Relaxed structures from a DFT study of the reaction H2(g) + Cl* → H* + HCl(g) (exchange with a surface group; the two bonds swap partners) at a surface Ge atom next to Ge on Cl-covered Si(001)-2×1

They can include metastable forms and reference structures, such as a clean host or a free molecule. Learned potentials proposed many of the starting structures, and made any amorphous part.

A slab (Cl16Ge2H34Si110), relaxed in r2SCAN+rVV10 with the first 64 atoms held:
162
Lattice="15.3748 0 0 0 15.3748 0 0 0 30" pbc="T T F"
H 1.922 0.789 6
H 5.766 0.789 6
H 9.609 0.789 6
H 13.453 0.789 6
H 1.922 3.055 6
H 5.766 3.055 6
H 9.609 3.055 6
H 13.453 3.055 6
H 1.922 4.633 6
H 5.766 4.633 6
H 9.609 4.633 6
H 13.453 4.633 6
H 1.922 6.899 6
H 5.766 6.899 6
H 9.609 6.899 6
H 13.453 6.899 6
H 1.922 8.476 6
H 5.766 8.476 6
H 9.609 8.476 6
H 13.453 8.476 6
H 1.922 10.742 6
H 5.766 10.742 6
H 9.609 10.742 6
H 13.453 10.742 6
H 1.922 12.32 6
H 5.766 12.32 6
H 9.609 12.32 6
H 13.453 12.32 6
H 1.922 14.586 6
H 5.766 14.586 6
H 9.609 14.586 6
H 13.453 14.586 6
Si 1.922 1.922 6.968
Si 5.766 1.922 6.968
Si 9.609 1.922 6.968
Si 13.453 1.922 6.968
Si 1.922 5.766 6.968
Si 5.766 5.766 6.968
Si 9.609 5.766 6.968
Si 13.453 5.766 6.968
Si 1.922 9.609 6.968
Si 5.766 9.609 6.968
Si 9.609 9.609 6.968
Si 13.453 9.609 6.968
Si 1.922 13.453 6.968
Si 5.766 13.453 6.968
Si 9.609 13.453 6.968
Si 13.453 13.453 6.968
Si 0 1.922 8.327
Si 3.844 1.922 8.327
Si 7.687 1.922 8.327
Si 11.531 1.922 8.327
Si 0 5.766 8.327
Si 3.844 5.766 8.327
Si 7.687 5.766 8.327
Si 11.531 5.766 8.327
Si 0 9.609 8.327
Si 3.844 9.609 8.327
Si 7.687 9.609 8.327
Si 11.531 9.609 8.327
Si 0 13.453 8.327
Si 3.844 13.453 8.327
Si 7.687 13.453 8.327
Si 11.531 13.453 8.327
Si 3.875 0 9.684
Si 7.656 0 9.685
Si 11.562 0.001 9.684
Si 15.345 0 9.684
Si 3.873 3.843 9.681
Si 7.658 3.843 9.684
Si 11.561 3.844 9.684
Si 15.347 3.843 9.683
Si 3.875 7.687 9.687
Si 7.658 7.687 9.689
Si 11.559 7.688 9.688
Si 15.343 7.688 9.687
Si 3.874 11.532 9.682
Si 7.657 11.531 9.685
Si 11.562 11.532 9.684
Si 15.347 11.533 9.683
Si 1.923 0 10.965
Si 9.61 0 10.963
Si 1.923 3.845 10.965
Si 9.61 3.842 10.965
Si 1.922 7.688 10.964
Si 9.609 7.687 10.977
Si 1.922 11.532 10.965
Si 9.61 11.532 10.965
Si 5.765 0 11.119
Si 13.454 0.001 11.118
Si 5.764 3.839 11.114
Si 13.456 3.84 11.115
Si 5.767 7.687 11.124
Si 13.45 7.688 11.123
Si 5.764 11.535 11.116
Si 13.456 11.537 11.115
Si 1.923 1.922 12.285
Si 9.61 1.921 12.288
Si 1.921 5.766 12.288
Si 9.61 5.759 12.296
Si 1.922 9.609 12.288
Si 9.608 9.615 12.296
Si 1.923 13.453 12.287
Si 9.609 13.454 12.287
Si 5.765 1.921 12.516
Si 13.456 1.921 12.515
Si 5.759 5.757 12.513
Si 13.46 5.758 12.512
Si 5.758 9.617 12.514
Si 13.46 9.618 12.511
Si 5.764 13.454 12.516
Si 13.455 13.455 12.515
Si 0.094 1.921 13.767
Si 3.75 1.923 13.768
Si 7.78 1.914 13.766
Si 11.44 1.915 13.767
Si 7.767 5.722 13.764
Si 11.452 5.722 13.765
Si 0.094 5.765 13.771
Si 3.749 5.766 13.77
Si 0.094 9.611 13.768
Si 3.749 9.61 13.772
Si 7.767 9.654 13.765
Si 11.45 9.654 13.763
Si 0.094 13.454 13.768
Si 3.75 13.453 13.769
Si 7.78 13.46 13.767
Si 11.44 13.46 13.765
Si 0.712 0 14.984
Si 3.132 0.001 14.982
Si 8.401 0 14.983
Si 10.82 0 14.982
Si 0.712 3.843 14.984
Si 3.131 3.844 14.985
Si 8.4 3.821 14.992
Si 10.82 3.822 14.995
Si 0.711 7.689 14.983
Si 3.131 7.688 14.987
Ge 8.357 7.688 14.999
Ge 10.862 7.688 15
Si 0.712 11.533 14.983
Si 3.132 11.533 14.986
Si 8.4 11.553 14.996
Si 10.821 11.553 14.994
Cl 0.013 0 16.919
Cl 3.834 0.004 16.917
Cl 7.699 0.001 16.917
Cl 11.524 0.001 16.915
Cl 0.006 3.843 16.917
Cl 3.836 3.843 16.918
Cl 7.695 3.827 16.923
Cl 11.522 3.829 16.926
Cl 0.022 7.689 16.92
Cl 3.816 7.687 16.925
Cl 0.004 11.535 16.915
Cl 3.839 11.536 16.918
Cl 7.695 11.547 16.926
Cl 11.529 11.543 16.923
Cl 7.607 7.686 17.024
Cl 11.608 7.684 17.025
H 13.87 9.554 22.368
H 13.286 10.012 22.384

A slab (Cl16Ge2H34Si110), relaxed in r2SCAN+rVV10 with the first 64 atoms held:
162
Lattice="15.3748 0 0 0 15.3748 0 0 0 30" pbc="T T F"
H 1.922 0.789 6
H 5.766 0.789 6
H 9.609 0.789 6
H 13.453 0.789 6
H 1.922 3.055 6
H 5.766 3.055 6
H 9.609 3.055 6
H 13.453 3.055 6
H 1.922 4.633 6
H 5.766 4.633 6
H 9.609 4.633 6
H 13.453 4.633 6
H 1.922 6.899 6
H 5.766 6.899 6
H 9.609 6.899 6
H 13.453 6.899 6
H 1.922 8.476 6
H 5.766 8.476 6
H 9.609 8.476 6
H 13.453 8.476 6
H 1.922 10.742 6
H 5.766 10.742 6
H 9.609 10.742 6
H 13.453 10.742 6
H 1.922 12.32 6
H 5.766 12.32 6
H 9.609 12.32 6
H 13.453 12.32 6
H 1.922 14.586 6
H 5.766 14.586 6
H 9.609 14.586 6
H 13.453 14.586 6
Si 1.922 1.922 6.968
Si 5.766 1.922 6.968
Si 9.609 1.922 6.968
Si 13.453 1.922 6.968
Si 1.922 5.766 6.968
Si 5.766 5.766 6.968
Si 9.609 5.766 6.968
Si 13.453 5.766 6.968
Si 1.922 9.609 6.968
Si 5.766 9.609 6.968
Si 9.609 9.609 6.968
Si 13.453 9.609 6.968
Si 1.922 13.453 6.968
Si 5.766 13.453 6.968
Si 9.609 13.453 6.968
Si 13.453 13.453 6.968
Si 0 1.922 8.327
Si 3.844 1.922 8.327
Si 7.687 1.922 8.327
Si 11.531 1.922 8.327
Si 0 5.766 8.327
Si 3.844 5.766 8.327
Si 7.687 5.766 8.327
Si 11.531 5.766 8.327
Si 0 9.609 8.327
Si 3.844 9.609 8.327
Si 7.687 9.609 8.327
Si 11.531 9.609 8.327
Si 0 13.453 8.327
Si 3.844 13.453 8.327
Si 7.687 13.453 8.327
Si 11.531 13.453 8.327
Si 3.874 0 9.684
Si 7.656 0 9.684
Si 11.562 0 9.684
Si 15.345 0 9.684
Si 3.872 3.843 9.682
Si 7.657 3.843 9.684
Si 11.562 3.843 9.684
Si 15.346 3.843 9.682
Si 3.875 7.687 9.686
Si 7.66 7.687 9.688
Si 11.559 7.687 9.688
Si 15.343 7.688 9.686
Si 3.872 11.532 9.682
Si 7.657 11.531 9.684
Si 11.562 11.531 9.684
Si 15.346 11.532 9.682
Si 1.922 0 10.964
Si 9.609 0 10.963
Si 1.922 3.844 10.965
Si 9.609 3.843 10.965
Si 1.922 7.688 10.965
Si 9.609 7.687 10.977
Si 1.922 11.532 10.965
Si 9.609 11.531 10.965
Si 5.765 0 11.118
Si 13.454 0 11.118
Si 5.763 3.839 11.114
Si 13.456 3.84 11.114
Si 5.768 7.687 11.122
Si 13.451 7.687 11.122
Si 5.763 11.535 11.114
Si 13.456 11.535 11.114
Si 1.922 1.922 12.287
Si 9.609 1.92 12.287
Si 1.922 5.765 12.288
Si 9.609 5.759 12.297
Si 1.921 9.61 12.287
Si 9.609 9.615 12.297
Si 1.922 13.454 12.287
Si 9.61 13.454 12.286
Si 5.764 1.921 12.516
Si 13.455 1.921 12.515
Si 5.759 5.758 12.512
Si 13.46 5.758 12.512
Si 5.758 9.617 12.512
Si 13.46 9.617 12.512
Si 5.764 13.454 12.516
Si 13.454 13.454 12.515
Si 0.093 1.922 13.767
Si 3.75 1.922 13.768
Si 7.779 1.915 13.765
Si 11.439 1.915 13.766
Si 7.767 5.722 13.764
Si 11.451 5.722 13.764
Si 0.094 5.764 13.769
Si 3.749 5.764 13.77
Si 0.094 9.61 13.769
Si 3.749 9.611 13.77
Si 7.767 9.652 13.764
Si 11.451 9.652 13.764
Si 0.093 13.453 13.768
Si 3.75 13.453 13.768
Si 7.779 13.46 13.765
Si 11.439 13.461 13.765
Si 0.713 0 14.98
Si 3.131 0 14.982
Si 8.401 0 14.981
Si 10.819 0 14.981
Si 0.712 3.842 14.983
Si 3.131 3.842 14.984
Si 8.399 3.822 14.993
Si 10.818 3.822 14.993
Si 0.712 7.687 14.982
Si 3.13 7.688 14.981
Ge 8.357 7.687 14.999
Ge 10.861 7.687 15
Si 0.711 11.532 14.984
Si 3.13 11.532 14.983
Si 8.4 11.553 14.992
Si 10.819 11.553 14.991
Cl 0.005 -0.001 16.913
Cl 3.836 -0.001 16.916
Cl 7.695 -0.001 16.914
Cl 0.006 3.843 16.916
Cl 3.836 3.844 16.917
Cl 7.692 3.828 16.923
Cl 11.524 3.828 16.923
Cl 0.018 7.687 16.917
Cl 3.823 7.687 16.917
Cl 0.002 11.537 16.915
Cl 3.835 11.534 16.917
Cl 7.695 11.545 16.922
Cl 11.527 11.542 16.922
Cl 11.529 15.371 16.912
Cl 7.608 7.687 17.025
Cl 11.609 7.688 17.026
H 13.127 13.331 19.128
H 13.775 13.64 19.318

A slab (Cl16Ge2H34Si110), relaxed in r2SCAN+rVV10 with the first 64 atoms held:
162
Lattice="15.3748 0 0 0 15.3748 0 0 0 30" pbc="T T F"
H 1.922 0.789 6
H 5.766 0.789 6
H 9.609 0.789 6
H 13.453 0.789 6
H 1.922 3.055 6
H 5.766 3.055 6
H 9.609 3.055 6
H 13.453 3.055 6
H 1.922 4.633 6
H 5.766 4.633 6
H 9.609 4.633 6
H 13.453 4.633 6
H 1.922 6.899 6
H 5.766 6.899 6
H 9.609 6.899 6
H 13.453 6.899 6
H 1.922 8.476 6
H 5.766 8.476 6
H 9.609 8.476 6
H 13.453 8.476 6
H 1.922 10.742 6
H 5.766 10.742 6
H 9.609 10.742 6
H 13.453 10.742 6
H 1.922 12.32 6
H 5.766 12.32 6
H 9.609 12.32 6
H 13.453 12.32 6
H 1.922 14.586 6
H 5.766 14.586 6
H 9.609 14.586 6
H 13.453 14.586 6
Si 1.922 1.922 6.968
Si 5.766 1.922 6.968
Si 9.609 1.922 6.968
Si 13.453 1.922 6.968
Si 1.922 5.766 6.968
Si 5.766 5.766 6.968
Si 9.609 5.766 6.968
Si 13.453 5.766 6.968
Si 1.922 9.609 6.968
Si 5.766 9.609 6.968
Si 9.609 9.609 6.968
Si 13.453 9.609 6.968
Si 1.922 13.453 6.968
Si 5.766 13.453 6.968
Si 9.609 13.453 6.968
Si 13.453 13.453 6.968
Si 0 1.922 8.327
Si 3.844 1.922 8.327
Si 7.687 1.922 8.327
Si 11.531 1.922 8.327
Si 0 5.766 8.327
Si 3.844 5.766 8.327
Si 7.687 5.766 8.327
Si 11.531 5.766 8.327
Si 0 9.609 8.327
Si 3.844 9.609 8.327
Si 7.687 9.609 8.327
Si 11.531 9.609 8.327
Si 0 13.453 8.327
Si 3.844 13.453 8.327
Si 7.687 13.453 8.327
Si 11.531 13.453 8.327
Si 3.874 0 9.684
Si 7.656 0 9.684
Si 11.562 0 9.684
Si 15.345 0 9.684
Si 3.872 3.843 9.682
Si 7.657 3.843 9.684
Si 11.562 3.843 9.684
Si 15.346 3.843 9.682
Si 3.875 7.687 9.686
Si 7.66 7.687 9.688
Si 11.559 7.687 9.688
Si 15.343 7.687 9.686
Si 3.872 11.532 9.682
Si 7.657 11.531 9.684
Si 11.562 11.531 9.684
Si 15.346 11.532 9.682
Si 1.922 0 10.964
Si 9.609 0 10.962
Si 1.922 3.844 10.964
Si 9.609 3.843 10.965
Si 1.922 7.688 10.965
Si 9.609 7.687 10.977
Si 1.922 11.532 10.964
Si 9.609 11.532 10.964
Si 5.764 0 11.118
Si 13.454 0 11.118
Si 5.763 3.839 11.114
Si 13.456 3.84 11.115
Si 5.768 7.687 11.122
Si 13.45 7.687 11.122
Si 5.763 11.535 11.114
Si 13.456 11.535 11.115
Si 1.922 1.922 12.286
Si 9.609 1.921 12.286
Si 1.922 5.765 12.287
Si 9.609 5.759 12.297
Si 1.922 9.61 12.287
Si 9.609 9.615 12.296
Si 1.922 13.453 12.287
Si 9.609 13.454 12.286
Si 5.764 1.921 12.516
Si 13.454 1.921 12.516
Si 5.758 5.758 12.512
Si 13.46 5.758 12.512
Si 5.758 9.617 12.511
Si 13.46 9.617 12.512
Si 5.764 13.454 12.516
Si 13.454 13.454 12.516
Si 0.093 1.921 13.768
Si 3.75 1.922 13.768
Si 7.779 1.915 13.765
Si 11.439 1.915 13.766
Si 7.767 5.722 13.764
Si 11.451 5.722 13.765
Si 0.094 5.764 13.769
Si 3.749 5.764 13.769
Si 0.095 9.61 13.769
Si 3.749 9.611 13.769
Si 7.767 9.652 13.763
Si 11.451 9.653 13.764
Si 0.093 13.453 13.768
Si 3.75 13.453 13.769
Si 7.779 13.46 13.765
Si 11.439 13.46 13.766
Si 0.712 0 14.982
Si 3.131 0 14.982
Si 8.4 0 14.98
Si 10.818 0 14.981
Si 0.712 3.842 14.983
Si 3.131 3.843 14.983
Si 8.399 3.822 14.993
Si 10.818 3.822 14.993
Si 0.713 7.687 14.981
Si 3.131 7.687 14.982
Ge 8.356 7.687 14.999
Ge 10.86 7.688 15
Si 0.712 11.532 14.983
Si 3.131 11.532 14.984
Si 8.398 11.553 14.991
Si 10.818 11.553 14.992
Cl 0.008 0 16.915
Cl 3.835 0.002 16.916
Cl 11.524 -0.001 16.914
Cl 0.006 3.842 16.916
Cl 3.836 3.843 16.916
Cl 7.693 3.83 16.923
Cl 11.524 3.83 16.923
Cl 0.018 7.688 16.916
Cl 3.825 7.689 16.917
Cl 0.006 11.531 16.916
Cl 3.836 11.531 16.917
Cl 7.694 11.542 16.922
Cl 11.52 11.544 16.924
Cl 7.694 15.373 16.914
Cl 7.612 7.69 17.025
Cl 11.601 7.69 17.028
H 8.572 9.7 19.611
H 8.072 9.655 20.157

A slab (Cl15Ge2H33Si110), relaxed in r2SCAN+rVV10 with the first 64 atoms held:
160
Lattice="15.3748 0 0 0 15.3748 0 0 0 30" pbc="T T F"
H 1.922 0.789 6
H 5.766 0.789 6
H 9.609 0.789 6
H 13.453 0.789 6
H 1.922 3.055 6
H 5.766 3.055 6
H 9.609 3.055 6
H 13.453 3.055 6
H 1.922 4.633 6
H 5.766 4.633 6
H 9.609 4.633 6
H 13.453 4.633 6
H 1.922 6.899 6
H 5.766 6.899 6
H 9.609 6.899 6
H 13.453 6.899 6
H 1.922 8.476 6
H 5.766 8.476 6
H 9.609 8.476 6
H 13.453 8.476 6
H 1.922 10.742 6
H 5.766 10.742 6
H 9.609 10.742 6
H 13.453 10.742 6
H 1.922 12.32 6
H 5.766 12.32 6
H 9.609 12.32 6
H 13.453 12.32 6
H 1.922 14.586 6
H 5.766 14.586 6
H 9.609 14.586 6
H 13.453 14.586 6
Si 1.922 1.922 6.968
Si 5.766 1.922 6.968
Si 9.609 1.922 6.968
Si 13.453 1.922 6.968
Si 1.922 5.766 6.968
Si 5.766 5.766 6.968
Si 9.609 5.766 6.968
Si 13.453 5.766 6.968
Si 1.922 9.609 6.968
Si 5.766 9.609 6.968
Si 9.609 9.609 6.968
Si 13.453 9.609 6.968
Si 1.922 13.453 6.968
Si 5.766 13.453 6.968
Si 9.609 13.453 6.968
Si 13.453 13.453 6.968
Si 0 1.922 8.327
Si 3.844 1.922 8.327
Si 7.687 1.922 8.327
Si 11.531 1.922 8.327
Si 0 5.766 8.327
Si 3.844 5.766 8.327
Si 7.687 5.766 8.327
Si 11.531 5.766 8.327
Si 0 9.609 8.327
Si 3.844 9.609 8.327
Si 7.687 9.609 8.327
Si 11.531 9.609 8.327
Si 0 13.453 8.327
Si 3.844 13.453 8.327
Si 7.687 13.453 8.327
Si 11.531 13.453 8.327
Si 3.874 0 9.684
Si 7.656 0 9.684
Si 11.56 0 9.685
Si 15.344 0 9.684
Si 3.874 3.843 9.683
Si 7.658 3.843 9.682
Si 11.562 3.843 9.685
Si 15.345 3.843 9.683
Si 3.875 7.687 9.684
Si 7.66 7.687 9.686
Si 11.561 7.687 9.686
Si 15.343 7.687 9.685
Si 3.874 11.532 9.683
Si 7.658 11.532 9.682
Si 11.562 11.531 9.685
Si 15.345 11.532 9.683
Si 1.921 0 10.964
Si 9.607 0 10.966
Si 1.921 3.843 10.963
Si 9.609 3.842 10.964
Si 1.922 7.687 10.963
Si 9.612 7.687 10.971
Si 1.921 11.532 10.964
Si 9.609 11.532 10.964
Si 5.765 0 11.119
Si 13.453 0 11.118
Si 5.766 3.84 11.115
Si 13.455 3.843 11.119
Si 5.768 7.687 11.119
Si 13.451 7.687 11.122
Si 5.766 11.534 11.115
Si 13.455 11.532 11.119
Si 1.921 1.922 12.286
Si 9.606 1.922 12.289
Si 1.92 5.765 12.286
Si 9.608 5.76 12.29
Si 1.92 9.609 12.285
Si 9.608 9.614 12.29
Si 1.921 13.453 12.287
Si 9.606 13.453 12.289
Si 5.764 1.921 12.516
Si 13.453 1.921 12.516
Si 5.769 5.76 12.51
Si 13.457 5.763 12.518
Si 5.768 9.615 12.511
Si 13.458 9.611 12.518
Si 5.764 13.454 12.516
Si 13.453 13.454 12.516
Si 0.093 1.922 13.768
Si 3.75 1.921 13.766
Si 7.776 1.918 13.772
Si 11.437 1.915 13.766
Si 11.442 5.729 13.763
Si 0.097 5.768 13.774
Si 3.754 5.761 13.759
Si 7.778 5.751 13.765
Si 0.097 9.607 13.773
Si 3.754 9.614 13.759
Si 7.778 9.623 13.766
Si 11.442 9.646 13.763
Si 0.092 13.453 13.768
Si 3.75 13.453 13.767
Si 7.776 13.457 13.772
Si 11.437 13.46 13.766
Si 0.712 0 14.982
Si 3.131 0 14.981
Si 8.4 0 14.984
Si 10.818 0 14.981
Si 0.713 3.843 14.982
Si 3.131 3.844 14.979
Si 8.396 3.838 14.98
Si 10.816 3.825 14.987
Si 0.729 7.687 14.99
Si 3.149 7.687 14.968
Ge 10.82 7.687 15.001
Si 0.712 11.531 14.982
Si 3.132 11.531 14.979
Si 8.396 11.537 14.98
Si 10.816 11.55 14.988
Ge 8.326 7.687 15.056
H 7.799 7.687 16.491
Cl 0.009 0 16.916
Cl 3.837 0.001 16.915
Cl 7.699 -0.001 16.92
Cl 11.525 0 16.914
Cl 0.009 3.841 16.916
Cl 3.835 3.845 16.914
Cl 11.516 3.833 16.921
Cl 7.693 3.888 16.918
Cl 0.058 7.687 16.933
Cl 3.904 7.688 16.887
Cl 0.01 11.532 16.917
Cl 3.834 11.53 16.915
Cl 7.693 11.486 16.917
Cl 11.518 11.543 16.921
Cl 11.638 7.688 17.008
